Relaxed surfaces of IrPt4Li5In6 (F-43m)

Miller indices refer to the conventional cell with roughly a = 12.8 Å. A slab's termination, or an adsorbate's site, needn't be the most stable one. Unless it was free, the lattice is the bulk crystal's, which may come from another functional.

A (111) slab (24 In, 4 Ir, 20 Li and 16 Pt atoms), relaxed in r2SCAN+rVV10 with the first 28 atoms held:
64
Lattice="9.0752 0 0 -4.5376 7.8594 0 0 0 29.1254" pbc="T T F"
Li 2.338 1.35 11.773
Li 6.737 1.35 11.773
In 0 5.24 11.763
Li 4.538 5.16 11.773
Ir 0 0 12.727
Pt -2.227 3.954 12.762
Pt 2.227 3.954 12.762
Pt 0 7.811 12.762
In 0 2.504 13.613
In 4.538 2.62 13.553
In -2.369 6.607 13.613
In 2.369 6.607 13.613
Li 2.227 1.286 14.546
Li 6.848 1.286 14.546
Li 4.538 5.288 14.546
Pt 0 5.24 14.58
In 4.538 0.036 15.519
In 2.3 3.912 15.519
In 6.775 3.912 15.519
Li 0 0 15.591
Ir 4.538 2.62 16.432
Pt 0 2.668 16.398
Pt -2.227 6.525 16.398
Pt 2.227 6.525 16.398
In 2.187 1.262 17.392
In 6.889 1.262 17.392
In 4.538 5.334 17.392
In 0 5.24 17.481
Pt 0 0 7.696
In 0 2.712 7.907
In -2.189 6.503 7.907
In 2.189 6.503 7.907
Li 4.538 2.62 8.062
Ir 0 5.24 9.036
Pt 2.196 1.268 9.102
Pt 6.879 1.268 9.102
Pt 4.538 5.324 9.102
In 4.538 0.051 9.888
In 2.313 3.904 9.888
In 6.762 3.904 9.888
In 0 0 10.226
Pt 4.538 2.62 10.664
Li 0 2.623 10.863
Li -2.266 6.548 10.863
Li 2.266 6.548 10.863
Pt 0 0 18.199
Li -2.26 3.934 18.282
Li 2.26 3.934 18.282
Li 0 7.85 18.282
Li 0 2.56 19.156
Li -2.321 6.579 19.156
Li 2.321 6.579 19.156
In 4.538 2.62 19.255
Pt 2.287 1.321 20.138
Pt 6.788 1.321 20.138
Pt 4.538 5.218 20.138
Ir 0 5.24 20.165
In 0 0 20.882
In -2.244 3.944 20.983
In 2.244 3.944 20.983
In 0 7.831 20.983
Li 0 2.562 21.916
Li -2.318 6.578 21.916
Li 2.318 6.578 21.916

A (111) slab (24 In, 4 Ir, 20 Li and 16 Pt atoms), relaxed in r2SCAN+rVV10 with the first 24 atoms held:
64
Lattice="9.0752 0 0 -4.5376 7.8594 0 0 0 28.2207" pbc="T T F"
Ir 0 0 11.788
Pt -2.227 3.954 11.823
Pt 2.227 3.954 11.823
Pt 0 7.811 11.823
In 4.538 2.62 12.614
In 0 2.504 12.674
In -2.369 6.607 12.674
In 2.369 6.607 12.674
Li 2.227 1.286 13.606
Li 6.848 1.286 13.606
Pt 0 5.24 13.641
Li 4.538 5.288 13.606
In 4.538 0.036 14.58
In 2.3 3.912 14.58
In 6.775 3.912 14.58
Li 0 0 14.652
Ir 4.538 2.62 15.493
Pt 0 2.668 15.459
Pt -2.227 6.525 15.459
Pt 2.227 6.525 15.459
In 2.187 1.262 16.453
In 6.889 1.262 16.453
In 0 5.24 16.542
In 4.538 5.334 16.453
Li 4.538 2.62 7.195
In 0 2.657 7.197
In -2.237 6.531 7.197
In 2.237 6.531 7.197
Ir 0 5.24 8.149
Pt 2.211 1.277 8.247
Pt 6.864 1.277 8.247
Pt 4.538 5.306 8.247
In 4.538 0.056 8.993
In 2.317 3.902 8.993
In 6.758 3.902 8.993
In 0 0 9.092
Pt 4.538 2.62 9.862
Li 0 2.549 9.995
Li -2.33 6.585 9.995
Li 2.33 6.585 9.995
In 0 5.24 10.829
Li 2.342 1.352 10.861
Li 6.733 1.352 10.861
Li 4.538 5.155 10.861
Pt 0 0 17.298
Li -2.194 3.973 17.413
Li 2.194 3.973 17.413
Li 0 7.773 17.413
In 4.538 2.62 18.097
Li 0 2.549 18.262
Li -2.33 6.585 18.262
Li 2.33 6.585 18.262
Pt 2.296 1.326 19.231
Pt 6.779 1.326 19.231
Pt 4.538 5.208 19.231
Ir 0 5.24 19.283
In 0 0 19.946
In -2.22 3.958 20.182
In 2.22 3.958 20.182
In 0 7.803 20.182
Pt 4.538 2.62 20.655
Li 0 2.513 21.061
Li -2.361 6.603 21.061
Li 2.361 6.603 21.061

A (110) slab (36 In, 6 Ir, 30 Li and 24 Pt atoms), relaxed in r2SCAN+rVV10 with the first 48 atoms held:
96
Lattice="9.0752 0 0 0 12.8343 0 0 0 28.0369" pbc="T T F"
In 0 1.533 11.649
Li 2.227 0 11.708
Li 6.848 0 11.708
In 4.538 1.662 11.668
In 0 4.835 11.718
Li 4.538 4.764 11.681
Pt 2.311 9.626 11.708
Pt 6.764 9.626 11.708
Pt 2.227 3.209 11.792
Pt 6.848 3.209 11.792
Li 2.311 6.417 11.792
Li 6.764 6.417 11.792
In 4.538 7.951 11.85
In 0 8.08 11.832
Li 0 11.181 11.819
In 4.538 11.252 11.781
Ir 4.538 0 14.018
Pt 0 0.059 14.018
In 2.3 1.582 14.018
In 6.775 1.582 14.018
Pt 0 3.209 14.018
Li 4.538 3.268 14.018
In 2.369 4.884 14.018
In 6.706 4.884 14.018
Pt 0 6.358 14.018
Ir 4.538 6.417 14.018
Li 2.2 8.07 14.018
Li 6.875 8.07 14.018
Pt 0 9.626 14.018
Li 4.538 9.566 14.018
In 2.187 11.172 14.018
In 6.889 11.172 14.018
Pt 2.227 3.209 16.245
Pt 6.848 3.209 16.245
Li 2.311 6.417 16.245
Li 6.764 6.417 16.245
In 4.538 7.951 16.187
In 0 8.08 16.205
Li 0 11.181 16.218
Li 2.227 0 16.329
Li 6.848 0 16.329
In 0 4.835 16.319
Pt 2.311 9.626 16.329
Pt 6.764 9.626 16.329
In 4.538 11.252 16.256
In 0 1.533 16.388
In 4.538 1.662 16.369
Li 4.538 4.764 16.356
Li 2.394 0.09 7.243
Li 6.681 0.09 7.243
In 0 1.466 7.338
Li 4.538 4.833 7.348
In 0 4.846 7.351
In 4.538 1.788 7.453
Pt 2.139 3.048 7.552
Pt 6.936 3.048 7.552
In 2.292 7.982 9.223
In 6.783 7.982 9.223
Li 0 9.6 9.305
In 2.264 11.224 9.418
In 6.811 11.224 9.418
Li 0 3.091 9.506
In 2.268 4.874 9.498
In 6.808 4.874 9.498
Ir 0 6.533 9.548
Ir 0 12.696 9.522
Pt 4.538 12.736 9.499
Li 2.353 1.612 9.589
Li 6.722 1.612 9.589
Pt 4.538 3.448 9.59
Pt 4.538 6.441 9.604
Pt 4.538 9.489 9.59
Li 2.353 1.612 18.448
Li 6.722 1.612 18.448
Pt 4.538 3.448 18.447
Pt 4.538 6.441 18.433
Pt 4.538 9.489 18.447
Li 0 3.091 18.531
In 2.268 4.874 18.539
In 6.808 4.874 18.539
Ir 0 6.533 18.488
Ir 0 12.696 18.515
Pt 4.538 12.736 18.538
In 2.264 11.224 18.619
In 6.811 11.224 18.619
Li 0 9.6 18.732
In 2.292 7.982 18.813
In 6.783 7.982 18.813
Pt 2.139 3.048 20.485
Pt 6.936 3.048 20.485
In 4.538 1.788 20.583
In 0 1.466 20.699
In 0 4.846 20.686
Li 4.538 4.833 20.689
Li 2.394 0.09 20.794
Li 6.681 0.09 20.794

A (331) slab (48 In, 8 Ir, 40 Li and 32 Pt atoms), relaxed in r2SCAN+rVV10 with the first 48 atoms held:
128
Lattice="9.0752 0 0 4.5376 19.7789 0 0 0 25.7743" pbc="T T F"
In 2.369 5.794 10.845
In 6.706 5.794 10.845
In 4.538 15.69 10.928
In 9.075 15.569 10.976
Li 4.538 4.222 11.216
Pt 9.075 4.164 11.23
Li 6.848 14.063 11.271
Li 11.302 14.063 11.271
Li 9.075 12.429 11.542
In 2.3 2.581 11.603
In 6.775 2.581 11.603
In 4.538 12.506 11.562
Ir 4.538 1.041 11.966
Pt 9.075 1.099 11.952
Pt 6.764 10.94 12.007
Pt 11.386 10.94 12.007
In 9.075 9.407 12.241
In 4.538 9.277 12.253
In 6.724 19.202 12.347
In 11.426 19.202 12.347
Li 2.311 7.798 12.661
Li 6.764 7.798 12.661
Li 9.075 17.639 12.716
Pt 4.538 17.697 12.702
Li 4.538 6.214 13.148
In 9.075 6.275 13.095
Li 6.737 16.183 13.059
Li 11.413 16.183 13.059
Pt 2.227 4.675 13.397
Pt 6.848 4.675 13.397
Ir 9.075 14.574 13.438
Pt 4.538 14.516 13.452
In 6.907 13.081 13.79
In 11.244 13.081 13.79
In 9.075 3.077 13.92
In 4.538 3.198 13.873
Li 2.227 1.571 14.215
Li 6.848 1.571 14.215
Pt 4.538 11.451 14.174
Li 9.075 11.509 14.16
In 4.538 0.014 14.506
In 6.838 9.868 14.547
In 11.313 9.868 14.547
Li 4.538 19.716 14.486
Ir 9.075 8.328 14.91
Pt 4.538 8.386 14.897
Pt 6.848 18.227 14.951
Pt 11.302 18.227 14.951
Li 2.103 1.456 7.142
Li 6.975 1.456 7.141
In 4.535 11.51 7.34
Li 9.078 11.49 7.283
In 6.822 18.152 7.755
In 11.332 18.152 7.758
Pt 9.077 19.642 7.84
In 4.536 8.289 7.922
Pt 2.361 9.83 7.89
Pt 6.711 9.829 7.89
Ir 4.539 19.486 8.004
In 9.074 8.508 8.06
Li 2.236 6.822 8.182
Li 6.838 6.819 8.18
Li 4.539 16.616 8.224
In 6.85 15.009 8.43
In 11.301 15.007 8.429
Pt 9.077 16.644 8.402
In 9.076 5.085 8.471
Li 4.537 5.128 8.617
In 4.539 2.323 8.798
Ir 4.539 13.647 9.087
Pt 9.076 13.6 9.135
In 9.077 2.019 9.218
Pt 2.23 3.661 9.157
Pt 6.849 3.66 9.157
In 6.82 12.039 9.388
In 11.332 12.039 9.389
Li 2.324 0.518 9.634
Li 6.752 0.518 9.634
Li 4.539 10.257 9.804
Pt 9.075 10.641 9.774
Li 2.157 8.883 10.197
Li 6.918 8.883 10.198
Li 4.538 18.676 10.287
In 9.074 18.707 10.278
Ir 4.538 7.289 10.449
Pt 9.075 7.175 10.515
Pt 6.819 17.127 10.509
Pt 11.33 17.127 10.508
In 9.076 16.579 15.126
In 4.537 16.758 15.2
In 2.31 6.775 15.25
In 6.766 6.773 15.251
Pt 4.537 5.282 15.526
Li 9.076 5.219 15.644
Li 6.783 15.198 15.587
Li 11.37 15.196 15.587
Li 9.077 13.677 15.752
Li 2.329 3.623 15.935
Li 6.747 3.625 15.935
In 4.539 13.509 16.013
Ir 9.075 1.937 16.382
Pt 4.537 1.972 16.397
Pt 6.804 11.934 16.391
Pt 11.35 11.935 16.388
In 2.271 0.532 16.813
In 6.802 0.531 16.814
In 4.54 10.381 16.829
In 9.078 10.391 16.887
Pt 9.074 18.53 17.03
Li 4.542 7.061 17.42
Li 2.263 8.794 17.399
Li 6.82 8.791 17.394
Li 4.537 18.842 17.383
Pt 2.181 5.56 17.601
Pt 6.904 5.559 17.604
Ir 4.538 15.609 17.645
Pt 9.075 15.662 17.643
In 9.078 7.207 17.709
In 6.782 17.213 17.734
In 11.367 17.215 17.736
Pt 9.078 12.85 17.902
In 4.542 4.232 18.017
In 9.083 4.025 18.083
In 6.813 14.168 18.263
In 11.34 14.17 18.26
Li 2.375 2.656 18.575
Li 6.716 2.659 18.575
Li 4.54 12.544 18.711

A (311) slab (36 In, 6 Ir, 30 Li and 24 Pt atoms), relaxed in r2SCAN+rVV10 with the first 36 atoms held:
96
Lattice="9.0752 0 0 -4.5376 15.0495 0 0 0 25.8401" pbc="T T F"
In 4.538 2.687 10.931
In 0 2.615 11.04
In -2.351 10.236 11.071
In 2.351 10.236 11.071
Ir 0 0 11.502
Pt -2.227 7.487 11.484
Pt 2.227 7.487 11.484
Pt 0 15.024 11.556
In 2.3 4.779 12.006
In 6.775 4.779 12.006
Li 4.538 12.23 12
In 0 12.294 11.952
Li 2.227 2.014 12.451
Li 6.848 2.014 12.451
Li 0 9.552 12.523
Pt 4.538 9.577 12.469
In 4.538 6.94 12.936
In -2.369 14.396 12.889
In 2.369 14.396 12.889
In 0 6.901 13.06
Pt 0 4.13 13.383
Ir 4.538 4.104 13.437
Pt -2.227 11.667 13.455
Pt 2.227 11.667 13.455
In 4.538 1.406 13.914
Li -2.338 8.914 13.876
Li 2.338 8.914 13.876
Li 0 1.41 13.994
Li 2.227 6.195 14.422
Li 6.848 6.195 14.422
Pt 0 13.681 14.404
Li 4.538 13.707 14.35
In 4.538 10.896 14.8
In 2.187 3.396 14.941
In 6.889 3.396 14.941
In 0 10.824 14.909
Li -1.755 8.636 7.246
Li 1.755 8.636 7.246
In 2.388 1.928 7.342
In 6.687 1.928 7.342
In 4.538 9.652 7.473
Pt 0 6.762 7.757
In 0 4.094 7.948
Pt -2.26 14.364 7.942
Pt 2.26 14.364 7.942
Ir 4.538 7.106 7.984
Li 4.538 4.13 8.079
In -2.214 11.565 8.068
In 2.214 11.565 8.068
Li 0 1.23 8.557
Pt 4.538 1.264 8.714
In 2.312 6.207 8.926
In 6.763 6.207 8.926
In 0 13.643 9.068
In 4.538 13.714 9.081
Pt 2.196 3.507 9.586
Pt 6.879 3.507 9.586
Ir 0 10.982 9.662
Pt 4.538 11.126 9.782
In 0 8.313 9.902
Li 2.283 0.69 10.111
Li 6.792 0.69 10.111
Li 4.538 8.329 10.122
Li 4.538 5.64 10.41
Li -2.353 13.055 10.492
Li 2.353 13.055 10.492
Pt 0 5.502 10.66
Pt 4.538 8.211 15.258
Pt 2.316 0.685 15.382
Pt 6.759 0.685 15.382
Ir 0 8.191 15.446
Li 0 5.4 15.761
In -2.258 13.011 15.875
In 2.258 13.011 15.875
In 4.538 5.558 16.08
Pt 0 2.538 16.331
Li 4.538 2.858 16.42
Li -2.701 10.27 16.772
Li 2.701 10.27 16.772
In -2.174 7.562 16.872
In 2.174 7.562 16.872
In 4.538 15.036 16.939
In 4.538 0.024 17.021
Pt 2.155 4.865 17.123
Pt 6.921 4.865 17.123
Ir 4.538 12.391 17.076
Pt 0 12.349 17.163
Li 2.161 2.096 17.727
Li 6.914 2.096 17.727
Li 0 9.824 17.713
Pt 4.538 8.383 17.867
Li 0 6.695 18.29
In 0 4.067 18.53
Li -2.175 12.71 18.663
Li 2.175 12.71 18.663
In 4.538 10.667 19.028
